Relaxed structures from a DFT study of these cases:
- an O vacancy with added NH near the interface of amorphous Al2O3 on amorphous InGaZnO4
- an O vacancy near the interface of amorphous Al2O3 on amorphous InGaZnO4

They can include metastable forms and reference structures, such as a clean host or a free molecule. Learned potentials proposed many of the starting structures, and made any amorphous part.

A periodic cell (Al52Ga20HIn20NO157Zn20, charge +2), relaxed in r2SCAN:
271
Lattice="11 0 0 0 11 0 0 0 25.6374" pbc="T T T"
O 7.574 9.482 0.234
O 0.281 9.917 0.247
Ga 8.298 3.754 0.303
In 2.58 3.954 0.505
Zn 6.952 0.253 0.703
Zn 3.55 0.546 0.693
O 5.707 7.183 0.666
Ga 5.695 5.299 1.081
O 8.975 5.325 1.098
In 3.583 7.515 1.091
In 9.413 9.096 1.052
O 5.852 3.238 1.181
In 10.958 6.146 1.175
O 1.398 7.723 1.15
O 3.843 5.385 1.348
O 9.096 2.69 1.618
Zn 0.005 2.897 1.644
O 3.344 9.827 1.625
O 0.411 0.974 1.747
O 3.091 2.206 1.663
Zn 1.466 9.649 1.846
O 0.936 4.479 2.192
O 5.833 0.305 2.383
O 9.633 7.551 2.538
O 8.782 10.626 2.452
Ga 5.787 2.139 2.584
O 6.394 5.558 2.879
Zn 8.445 5.826 2.945
Ga 10.358 0.314 3.085
O 4.297 7.704 3.103
Ga 2.837 2.034 3.456
Zn 8.854 2.89 3.512
O 0.388 9.739 3.498
In 4.264 9.891 3.518
O 1.03 6.719 3.728
O 7.146 2.143 3.844
O 4.588 2.715 3.905
Zn 4.959 4.721 3.957
Ga 1.327 4.879 3.987
Ga 10.72 7.994 3.972
In 7.359 10.938 4.115
O 2.92 0.389 4.228
O 9.37 4.569 4.247
Zn 2.853 7.133 4.256
In 6.036 7.333 4.288
O 1.626 3.02 4.377
O 10.1 1.486 4.483
O 6.019 9.396 4.488
O 3.195 5.208 4.598
O 7.93 6.906 5.003
Zn 1.582 10.193 5.032
O 2.938 8.838 5.129
Ga 5.718 2.45 5.495
O 8.752 10.08 5.46
O 6.153 4.276 5.561
Zn 0.132 2.958 5.668
O 10.649 8.154 5.778
O 6.578 0.914 5.93
O 0.846 4.92 5.927
In 8.317 5.01 5.953
O 5.062 6.832 6.136
In 2.791 4.09 6.418
In 9.753 0.563 6.461
O 4.148 2.387 6.607
In 8.655 8.259 6.571
Zn 0.286 6.56 6.726
O 0.812 10.778 6.725
In 3.861 8.291 6.928
Zn 2.745 0.945 7.03
O 9.725 2.649 7.031
O 1.508 2.543 7.185
Zn 5.685 5.377 7.31
O 4.138 10.4 7.268
O 9.404 6.321 7.384
O 1.729 7.705 7.603
In 6.348 10.825 7.636
O 7.442 4.449 7.784
O 7.034 8.823 7.776
Ga 0.795 9.319 7.878
O 8.428 0.428 8.124
O 4.023 4.545 8.102
In 8.08 2.558 8.506
O 6.072 1.882 8.633
Ga 4.394 2.684 8.565
O 10.102 9.073 8.621
In 0.243 3.056 8.787
Zn 8.555 5.532 9.008
O 3.304 1.151 9.084
O 4.172 8.336 9.055
O 5.909 6.126 9.187
Ga 3.857 10.24 9.16
O 1.935 9.776 9.343
O 10.917 1.161 9.604
O 9.436 3.833 9.636
Zn 2.199 7.627 9.563
In 6.3 8.163 9.62
O 5.679 10.384 9.774
O 1.697 3.891 10.01
In 9.339 10.923 9.965
Zn 1.635 0.546 10.094
Ga 4.577 5.25 10.116
Ga 9.968 7.915 10.117
O 8.296 7.081 10.198
O 4.508 3.387 10.38
O 0.454 6.915 10.357
Zn 6.11 1.238 10.525
O 8.053 1.516 10.572
O 3.169 6.401 10.694
Ga 2.875 3.006 11.234
O 9.743 9.375 11.294
In 1.157 5.308 11.567
O 2.166 1.388 11.712
In 9.21 2.857 11.675
O 5.477 5.895 11.81
Ga 4.208 7.525 11.845
Zn 7.537 6.264 11.91
O 5.875 8.476 11.92
O 3.325 9.278 11.873
O 5.17 1.144 12.173
O 0.005 3.596 12.255
O 8.169 4.543 12.381
Zn 4.99 10.272 12.37
O 2.829 4.284 12.538
O 10.048 1.096 12.794
Ga 0.882 1.329 13.023
Ga 9.754 8.936 13.085
O 8.274 7.735 13.188
Zn 4.316 5.192 13.336
Ga 2.151 9.248 13.271
O 0.542 8.271 13.373
O 3.539 7.06 13.473
Ga 5.822 2.015 13.603
O 0.482 5.624 13.573
O 7.67 2.221 13.815
N 5.721 3.896 13.831
Ga 6.67 8.42 13.758
O 1.463 10.815 13.94
Al 7.784 4.083 14.032
Al 0.071 3.989 14.059
O 6.22 10.172 14.052
O 1.037 2.538 14.338
Al 0.631 6.967 14.607
O 9.476 9.927 14.581
In 9.263 1.078 14.799
O 9.44 3.77 14.824
H 5.355 3.871 14.778
O 7.466 5.57 15.048
O 3.046 9.152 14.963
O 5.755 7.61 15.243
Al 3.667 7.472 15.301
O 5.286 1.456 15.351
O 4.168 5.664 15.425
O 1.997 6.729 15.637
O 10.215 7.232 15.591
Al 1.961 10.417 15.671
Al 6.162 10.935 15.65
O 3.079 3.39 15.87
Al 5.86 5.762 15.899
Al 9.838 8.971 16.042
Al 1.413 2.502 16.088
O 0.662 4.268 16.068
Al 2.446 5.03 16.096
Al 8.665 6.478 16.053
O 7.805 0.293 16.217
O 2.274 0.987 16.316
O 8.21 8.234 16.367
O 0.469 9.648 16.37
O 10.546 1.86 16.452
Al 4.564 2.705 16.473
Al 9.836 3.559 16.662
O 5.775 4.064 16.729
O 5.518 9.751 16.786
Al 6.549 8.253 16.952
O 8.094 2.768 17.236
O 8.928 5.123 17.187
O 3.937 7.659 17.27
O 6.652 6.408 17.397
Al 7.301 4.27 17.627
O 2.727 10.119 17.641
Al 7.897 1.118 17.787
O 2.501 5.218 17.86
Al 4.199 9.293 17.866
O 4.291 1.901 17.975
O 1.538 2.571 18.064
Al 0.976 9.562 18.088
Al 2.619 1.026 18.169
Al 2.745 6.87 18.356
O 10.318 3.499 18.499
O 1.37 7.924 18.561
O 10.194 9.082 18.584
O 6.484 0.516 18.665
Al 10.888 1.775 18.656
Al 1.157 4.288 18.661
O 6.766 8.512 18.725
O 0.896 0.195 18.825
O 9.335 0.785 18.752
O 0.115 5.727 18.922
Al 9.45 5.02 19.237
Al 7.208 6.786 19.162
O 7.472 4.713 19.33
O 8.946 6.815 19.342
Al 10.693 7.425 19.281
Al 5.115 1.485 19.512
O 4.554 9.324 19.641
Al 9.476 10.287 19.679
Al 6.386 9.96 19.822
O 3.324 0.848 19.911
O 3.473 6.728 19.959
O 1.884 4.229 20.355
O 5.958 6.375 20.355
O 0.452 1.906 20.451
O 5.989 2.783 20.472
O 7.995 10.183 20.543
Al 0.991 0.19 20.727
Al 6.155 4.606 20.799
Al 4.856 7.747 20.767
O 5.564 0.331 20.904
O 2.062 9.732 20.851
O 9.768 4.686 20.964
O 0.113 7.454 21.014
Al 3.755 10.435 20.981
Al 2.96 5.458 21.066
O 10.459 10.358 21.093
Al 1.306 2.982 21.493
O 6.213 8.764 21.468
O 4.385 4.562 21.644
Al 6.601 1.643 21.842
Al 0.057 5.752 21.84
Al 1.671 8.174 21.794
O 3.623 8.254 22.02
O 1.829 6.283 22.151
Al 7.594 9.608 22.166
O 8.265 2.329 22.265
O 7.187 4.847 22.309
Al 8.859 4.172 22.407
O 1.013 0.467 22.54
O 2.703 2.449 22.511
O 0.461 3.982 22.649
O 3.87 10.92 22.785
Al 4.149 3.364 22.932
Al 10.615 10.242 22.885
O 6.99 0.097 23.033
O 9.071 9.073 23.007
O 5.612 2.387 23.146
O 9.791 5.934 23.107
Al 2.478 0.852 23.324
O 0.772 8.853 23.286
O 5.027 6.438 23.599
Al 6.582 5.761 23.714
Al 4.153 7.912 23.651
Al 9.284 7.457 23.78
Al 5.352 10.829 23.772
Al 8.707 1.711 23.886
O 10.008 0.529 24.197
O 9.32 3.537 24.21
O 7.583 7.164 24.204
Al 0.106 3.941 24.343
O 5.367 9.121 24.267
O 4.065 3.481 24.699
O 2.834 8.046 24.78
O 2.152 0.535 24.984
Al 5.717 2.644 25.035
Al 1.051 8.395 25.027
O 6.7 4.609 25.101
O 7.512 1.956 25.2
O 1.003 5.157 25.224
O 10.275 7.662 25.244
Al 6.565 8.22 25.217
O 5.204 0.812 25.259
O 0.593 2.582 25.354
Al 0.447 0.749 25.512

A periodic cell (Al52Ga20HIn20NO157Zn20, charge +2), relaxed in r2SCAN:
271
Lattice="11 0 0 0 11 0 0 0 25.6374" pbc="T T T"
O 7.574 9.482 0.244
Ga 8.302 3.754 0.32
O 0.281 9.917 0.259
In 2.582 3.951 0.517
Zn 6.957 0.255 0.716
Zn 3.553 0.544 0.703
O 5.704 7.184 0.674
Ga 5.697 5.3 1.089
O 8.974 5.329 1.108
In 3.581 7.514 1.105
In 9.413 9.095 1.063
O 5.854 3.237 1.191
In 10.956 6.145 1.185
O 1.397 7.723 1.163
O 3.845 5.382 1.361
O 9.096 2.679 1.628
O 3.34 9.831 1.642
O 3.095 2.203 1.677
Zn 0.003 2.899 1.657
O 0.415 0.974 1.76
Zn 1.462 9.648 1.86
O 0.936 4.481 2.206
O 5.831 0.304 2.394
O 8.778 10.625 2.462
Ga 5.78 2.139 2.593
O 9.634 7.553 2.551
O 6.394 5.563 2.886
Zn 8.444 5.827 2.953
Ga 10.353 0.317 3.092
O 4.291 7.708 3.116
Ga 2.835 2.035 3.469
Zn 8.85 2.896 3.519
O 0.385 9.743 3.513
In 4.256 9.895 3.534
O 1.028 6.721 3.748
O 7.142 2.145 3.854
O 4.585 2.716 3.918
Zn 4.956 4.724 3.959
Ga 1.325 4.881 4.001
Ga 10.718 7.997 3.987
In 7.353 10.941 4.125
O 2.918 0.396 4.256
O 9.369 4.571 4.262
Zn 2.851 7.135 4.275
In 6.031 7.338 4.296
O 1.625 3.022 4.39
O 10.096 1.488 4.493
O 6.011 9.402 4.506
O 3.193 5.209 4.612
O 7.925 6.911 5.01
Zn 1.573 10.2 5.048
O 2.93 8.843 5.145
Ga 5.727 2.46 5.502
O 8.744 10.078 5.467
O 6.152 4.286 5.561
Zn 0.133 2.958 5.679
O 10.645 8.159 5.795
O 0.848 4.92 5.948
O 6.591 0.929 5.952
In 8.306 5.015 5.961
O 5.053 6.841 6.142
In 2.796 4.092 6.431
In 9.746 0.563 6.462
O 4.162 2.397 6.626
In 8.646 8.259 6.576
Zn 0.281 6.562 6.739
O 0.801 10.781 6.744
In 3.856 8.298 6.941
Zn 2.761 0.952 7.035
O 9.739 2.643 7.053
O 1.519 2.539 7.198
Zn 5.68 5.383 7.313
O 4.139 10.41 7.284
O 9.395 6.329 7.394
O 1.724 7.708 7.624
In 6.349 10.831 7.651
O 7.439 4.439 7.79
O 7.036 8.832 7.794
Ga 0.792 9.32 7.892
O 8.431 0.432 8.137
O 4.023 4.548 8.125
In 8.081 2.559 8.516
Ga 4.403 2.688 8.585
O 6.075 1.878 8.668
O 10.104 9.088 8.653
In 0.247 3.063 8.79
Zn 8.539 5.54 9.013
O 3.308 1.161 9.108
O 4.164 8.341 9.064
O 5.913 6.137 9.186
Ga 3.857 10.246 9.175
O 1.934 9.79 9.357
O 9.437 3.842 9.643
Zn 2.205 7.646 9.588
In 6.291 8.165 9.633
O 10.902 1.202 9.683
O 5.678 10.378 9.796
O 1.697 3.896 10.027
In 9.342 10.917 9.969
Zn 1.629 0.557 10.101
Ga 4.572 5.266 10.108
Ga 9.966 7.924 10.144
O 8.298 7.083 10.219
O 4.513 3.401 10.406
O 0.458 6.935 10.382
Zn 6.117 1.226 10.559
O 8.059 1.513 10.594
O 3.16 6.396 10.718
Ga 2.874 3.002 11.237
O 9.744 9.383 11.323
In 1.175 5.333 11.576
O 2.164 1.389 11.728
In 9.253 2.852 11.65
O 5.47 5.906 11.81
Zn 7.542 6.285 11.931
Ga 4.221 7.49 11.89
O 3.334 9.246 11.897
O 5.88 8.468 11.955
O 5.183 1.125 12.209
O 0.005 3.646 12.268
O 8.16 4.524 12.392
Zn 4.995 10.258 12.387
H 5.979 4.068 12.558
O 2.814 4.249 12.579
O 10.052 1.127 12.833
Ga 0.897 1.305 13.053
Ga 9.763 8.936 13.114
O 8.287 7.729 13.211
Ga 2.161 9.225 13.293
O 0.545 8.266 13.406
N 5.723 3.913 13.537
Zn 4.214 5.174 13.47
O 3.498 7.039 13.508
O 0.545 5.628 13.611
Ga 5.779 2.022 13.661
Ga 6.682 8.421 13.779
O 7.632 2.256 13.9
O 1.479 10.799 13.957
Al 0.113 3.994 14.071
Al 7.866 4.07 14.073
O 6.235 10.17 14.075
O 1.06 2.537 14.345
O 9.487 9.93 14.608
Al 0.643 6.973 14.65
In 9.264 1.079 14.827
O 9.488 3.766 14.837
O 7.488 5.554 15.031
O 3.063 9.146 14.981
O 5.753 7.585 15.239
Al 3.675 7.47 15.338
O 5.269 1.449 15.367
O 4.169 5.652 15.449
O 10.215 7.228 15.621
O 2.003 6.735 15.693
Al 1.981 10.41 15.691
Al 6.166 10.932 15.67
O 3.081 3.398 15.87
Al 5.876 5.706 15.865
Al 1.427 2.498 16.099
O 0.675 4.264 16.09
Al 2.438 5.027 16.134
Al 8.657 6.481 16.075
Al 9.841 8.971 16.076
O 7.808 0.296 16.232
O 2.289 0.986 16.322
O 8.199 8.237 16.366
O 0.485 9.64 16.38
O 10.564 1.856 16.465
Al 4.588 2.741 16.451
Al 9.862 3.557 16.684
O 5.827 4.044 16.674
O 5.519 9.739 16.79
Al 6.534 8.229 16.95
O 8.942 5.113 17.186
O 8.121 2.762 17.252
O 3.954 7.652 17.293
O 6.673 6.382 17.374
Al 7.316 4.262 17.626
O 2.74 10.117 17.643
Al 7.908 1.115 17.804
O 2.518 5.209 17.891
Al 4.209 9.29 17.882
O 4.314 1.934 17.966
O 1.553 2.569 18.075
Al 0.99 9.561 18.097
Al 2.645 1.038 18.169
Al 2.752 6.867 18.376
O 10.335 3.494 18.517
O 1.381 7.926 18.578
O 10.196 9.077 18.572
O 6.49 0.506 18.666
Al 10.902 1.768 18.667
Al 1.166 4.283 18.687
O 6.752 8.49 18.724
O 0.908 0.191 18.836
O 9.346 0.779 18.762
O 0.123 5.726 18.924
Al 9.461 5.02 19.246
Al 7.21 6.769 19.161
O 7.476 4.712 19.329
O 8.95 6.813 19.335
Al 10.701 7.421 19.289
Al 5.13 1.49 19.507
O 4.558 9.321 19.655
Al 9.485 10.276 19.683
Al 6.39 9.947 19.827
O 3.351 0.85 19.898
O 3.475 6.725 19.979
O 1.887 4.226 20.377
O 5.961 6.367 20.358
O 0.462 1.901 20.461
O 6.002 2.782 20.478
O 8.002 10.163 20.54
Al 0.991 0.184 20.738
Al 6.159 4.603 20.811
Al 4.86 7.741 20.781
O 5.576 0.33 20.906
O 2.074 9.74 20.863
O 9.772 4.69 20.972
O 0.117 7.458 21.021
Al 3.768 10.444 20.984
Al 2.962 5.457 21.088
O 10.463 10.349 21.1
Al 1.305 2.978 21.511
O 6.218 8.758 21.475
O 4.389 4.557 21.656
Al 0.061 5.758 21.849
Al 1.676 8.173 21.804
Al 6.607 1.641 21.851
O 3.625 8.249 22.033
O 1.831 6.28 22.171
Al 7.598 9.604 22.172
O 8.271 2.329 22.276
O 7.192 4.847 22.318
Al 8.868 4.176 22.419
O 1.012 0.466 22.55
O 2.705 2.445 22.522
O 0.455 3.977 22.662
O 3.877 10.923 22.789
Al 4.152 3.359 22.944
Al 10.617 10.239 22.896
O 6.993 0.092 23.037
O 9.074 9.072 23.016
O 9.792 5.933 23.117
O 5.616 2.384 23.154
Al 2.479 0.846 23.334
O 0.777 8.854 23.296
O 5.03 6.436 23.607
Al 6.585 5.759 23.724
Al 4.154 7.909 23.663
Al 9.286 7.456 23.791
Al 5.356 10.829 23.78
Al 8.712 1.714 23.899
O 10.011 0.529 24.208
O 9.323 3.537 24.225
O 7.585 7.164 24.215
O 5.368 9.12 24.275
Al 0.108 3.94 24.357
O 4.068 3.478 24.71
O 2.837 8.046 24.795
O 2.154 0.531 24.994
Al 5.721 2.643 25.045
Al 1.052 8.395 25.038
O 6.702 4.608 25.111
O 7.513 1.953 25.209
O 1.006 5.156 25.237
Al 6.566 8.22 25.226
O 5.207 0.81 25.268
O 10.277 7.662 25.254
O 0.598 2.582 25.367
Al 0.449 0.749 25.524

A periodic cell (Al52Ga20HIn20NO157Zn20, charge +2), relaxed in r2SCAN:
271
Lattice="11 0 0 0 11 0 0 0 25.6374" pbc="T T T"
O 7.568 9.481 0.224
O 0.273 9.91 0.237
Ga 8.295 3.752 0.314
In 2.574 3.947 0.511
Zn 6.951 0.255 0.693
Zn 3.549 0.54 0.689
O 5.696 7.184 0.661
Ga 5.69 5.299 1.081
O 8.967 5.327 1.1
In 3.571 7.511 1.088
O 1.386 7.717 1.144
In 9.405 9.085 1.052
O 5.847 3.229 1.179
In 10.948 6.138 1.179
O 3.837 5.381 1.343
O 9.085 2.667 1.613
Zn 10.992 2.888 1.642
O 3.335 9.82 1.616
O 0.406 0.963 1.744
O 3.085 2.198 1.662
Zn 1.455 9.643 1.842
O 0.93 4.466 2.197
O 5.827 0.294 2.37
O 9.632 7.546 2.543
O 8.78 10.609 2.457
Ga 5.785 2.128 2.583
O 6.386 5.557 2.876
Zn 8.439 5.818 2.949
Ga 10.354 0.306 3.085
O 4.282 7.699 3.103
Ga 2.833 2.025 3.456
Zn 8.848 2.884 3.508
O 0.389 9.733 3.504
In 4.257 9.883 3.509
O 1.027 6.71 3.732
O 7.144 2.12 3.843
O 4.585 2.699 3.907
Zn 4.959 4.708 3.961
Ga 1.325 4.869 3.992
Ga 10.719 7.989 3.979
In 7.353 10.926 4.116
O 2.914 0.377 4.217
O 9.357 4.559 4.257
Zn 2.847 7.128 4.269
In 6.02 7.326 4.293
O 1.63 3.009 4.392
O 10.099 1.476 4.487
O 6.008 9.391 4.488
O 3.193 5.2 4.603
O 7.916 6.898 5.005
Zn 1.581 10.196 5.04
O 2.931 8.834 5.143
Ga 5.718 2.442 5.498
O 8.741 10.064 5.464
O 6.148 4.263 5.553
Zn 0.134 2.949 5.682
O 10.642 8.142 5.788
O 6.577 0.907 5.944
O 0.844 4.907 5.934
In 8.287 4.997 5.955
O 5.055 6.832 6.143
In 2.793 4.078 6.421
In 9.745 0.549 6.456
O 4.151 2.378 6.625
In 8.642 8.242 6.571
Zn 0.272 6.543 6.732
O 0.805 10.765 6.74
In 3.852 8.287 6.939
Zn 2.744 0.936 7.076
O 9.739 2.627 7.052
O 1.515 2.54 7.216
Zn 5.672 5.376 7.324
O 4.134 10.393 7.312
O 9.389 6.309 7.391
O 1.719 7.682 7.623
In 6.337 10.816 7.648
O 7.434 4.42 7.79
O 7.035 8.819 7.796
Ga 0.789 9.296 7.883
O 8.425 0.416 8.129
O 4.011 4.538 8.126
In 8.081 2.542 8.513
Ga 4.397 2.678 8.578
O 10.102 9.058 8.65
O 6.07 1.867 8.658
In 0.233 3.048 8.806
Zn 8.542 5.507 9.012
O 3.309 1.149 9.122
O 4.164 8.309 9.062
O 5.925 6.114 9.227
Ga 3.851 10.211 9.213
O 1.926 9.764 9.35
Zn 2.206 7.619 9.587
In 6.293 8.146 9.629
O 10.913 1.168 9.661
O 9.418 3.802 9.67
O 5.675 10.361 9.818
In 9.353 10.885 9.952
Zn 1.63 0.523 10.112
O 1.654 3.897 10.071
Ga 4.574 5.255 10.116
Ga 9.967 7.896 10.149
O 8.305 7.043 10.226
O 4.503 3.397 10.402
O 0.467 6.921 10.401
Zn 6.117 1.224 10.533
O 8.062 1.462 10.597
O 3.167 6.378 10.743
Ga 2.865 3.001 11.221
O 9.734 9.358 11.318
In 1.186 5.34 11.624
O 2.182 1.386 11.717
In 9.211 2.783 11.702
O 3.402 9.333 11.814
O 5.439 5.862 11.905
Zn 7.508 6.25 11.915
Ga 4.213 7.497 11.909
O 5.91 8.411 11.937
O 5.245 1.178 12.219
O 10.863 3.757 12.322
Zn 5.05 10.28 12.346
O 8.021 4.469 12.392
O 2.807 4.189 12.62
O 10.14 1.063 12.796
Ga 0.957 1.228 13.059
Ga 9.803 8.906 13.109
O 8.327 7.689 13.194
Zn 4.364 4.987 13.315
Ga 2.311 9.115 13.309
O 0.573 8.279 13.402
O 3.32 7.298 13.486
Ga 5.975 2.059 13.602
O 0.66 5.626 13.684
Ga 6.726 8.39 13.743
O 7.818 2.193 13.81
N 5.874 3.951 13.942
O 1.564 10.74 13.929
O 6.305 10.149 14.023
Al 0.111 4.017 14.108
Al 7.855 4.068 14.107
O 1.095 2.532 14.323
O 9.487 9.873 14.623
H 2.965 3.123 14.733
Al 0.671 7.022 14.661
In 9.285 0.976 14.76
O 9.489 3.844 14.881
O 7.544 5.607 15.028
O 3.166 9.229 15.063
O 5.753 7.567 15.188
O 5.35 1.426 15.298
Al 3.68 7.512 15.317
O 4.107 5.696 15.367
O 10.248 7.246 15.65
Al 6.214 10.885 15.623
O 3.183 3.371 15.655
Al 5.852 5.692 15.717
Al 2.006 10.428 15.668
O 1.992 6.83 15.763
O 0.776 4.245 16.049
Al 1.225 2.433 16.132
Al 2.447 5.105 16.059
Al 8.697 6.49 16.064
Al 9.848 8.971 16.14
O 7.828 0.299 16.223
O 2.263 1.032 16.291
O 10.479 1.864 16.4
Al 4.694 2.671 16.392
O 8.189 8.213 16.382
O 0.503 9.682 16.365
O 5.799 4.047 16.594
Al 9.711 3.519 16.704
O 5.545 9.726 16.756
Al 6.505 8.172 16.931
O 8.93 5.13 17.204
O 8.031 2.808 17.253
O 3.989 7.666 17.285
O 6.615 6.317 17.355
Al 7.254 4.373 17.606
O 2.755 10.174 17.645
Al 7.885 1.136 17.785
O 2.567 5.176 17.824
Al 4.217 9.31 17.847
O 4.296 1.977 17.919
O 1.517 2.571 18.041
Al 2.637 1.053 18.149
Al 1.01 9.582 18.077
Al 2.76 6.864 18.32
O 10.303 3.481 18.488
O 1.391 7.94 18.541
O 10.184 9.087 18.497
O 6.461 0.519 18.628
Al 1.171 4.306 18.629
Al 10.879 1.784 18.747
O 6.721 8.466 18.703
O 0.89 0.207 18.832
O 9.327 0.8 18.751
O 0.121 5.731 18.839
Al 9.455 5.039 19.212
Al 7.198 6.765 19.163
Al 10.708 7.422 19.249
O 7.454 4.739 19.325
O 8.946 6.827 19.31
Al 5.124 1.511 19.482
O 4.545 9.341 19.627
Al 9.476 10.271 19.645
Al 6.372 9.943 19.801
O 3.355 0.887 19.863
O 3.459 6.723 19.936
O 1.878 4.233 20.329
O 5.944 6.376 20.361
O 0.456 1.906 20.479
O 5.994 2.795 20.454
O 7.99 10.154 20.497
Al 0.98 0.177 20.741
Al 6.143 4.613 20.808
Al 4.838 7.75 20.75
O 2.08 9.752 20.837
O 5.569 0.345 20.874
O 9.779 4.701 20.933
O 0.119 7.467 20.973
Al 3.769 10.473 20.953
Al 2.95 5.467 21.061
O 10.448 10.347 21.07
O 6.197 8.775 21.443
Al 1.306 3.009 21.496
O 4.371 4.558 21.635
Al 6.6 1.652 21.835
Al 0.054 5.785 21.82
Al 1.667 8.166 21.774
O 3.61 8.231 22.01
Al 7.585 9.609 22.139
O 1.823 6.274 22.153
O 8.269 2.337 22.253
O 7.189 4.851 22.304
Al 8.874 4.196 22.394
O 1.003 0.446 22.542
O 2.691 2.447 22.505
O 0.439 3.987 22.645
O 3.87 10.931 22.76
Al 4.139 3.367 22.933
Al 10.6 10.228 22.878
O 6.976 0.094 23.003
O 9.056 9.073 22.988
O 5.609 2.399 23.133
O 9.774 5.944 23.078
Al 2.47 0.845 23.319
O 0.76 8.84 23.27
O 5.02 6.424 23.597
Al 4.141 7.895 23.643
Al 6.578 5.755 23.716
Al 9.272 7.46 23.772
Al 5.346 10.822 23.758
Al 8.714 1.729 23.88
O 10 0.528 24.185
O 9.317 3.546 24.207
O 7.574 7.164 24.199
O 5.357 9.113 24.249
Al 0.103 3.936 24.343
O 4.056 3.472 24.698
O 2.825 8.041 24.774
O 2.149 0.529 24.978
Al 5.715 2.643 25.029
Al 1.041 8.386 25.017
O 6.694 4.605 25.102
O 5.199 0.808 25.242
O 7.506 1.954 25.185
O 0.996 5.15 25.228
O 10.264 7.657 25.235
Al 6.554 8.22 25.21
O 0.586 2.573 25.349
Al 0.441 0.741 25.508
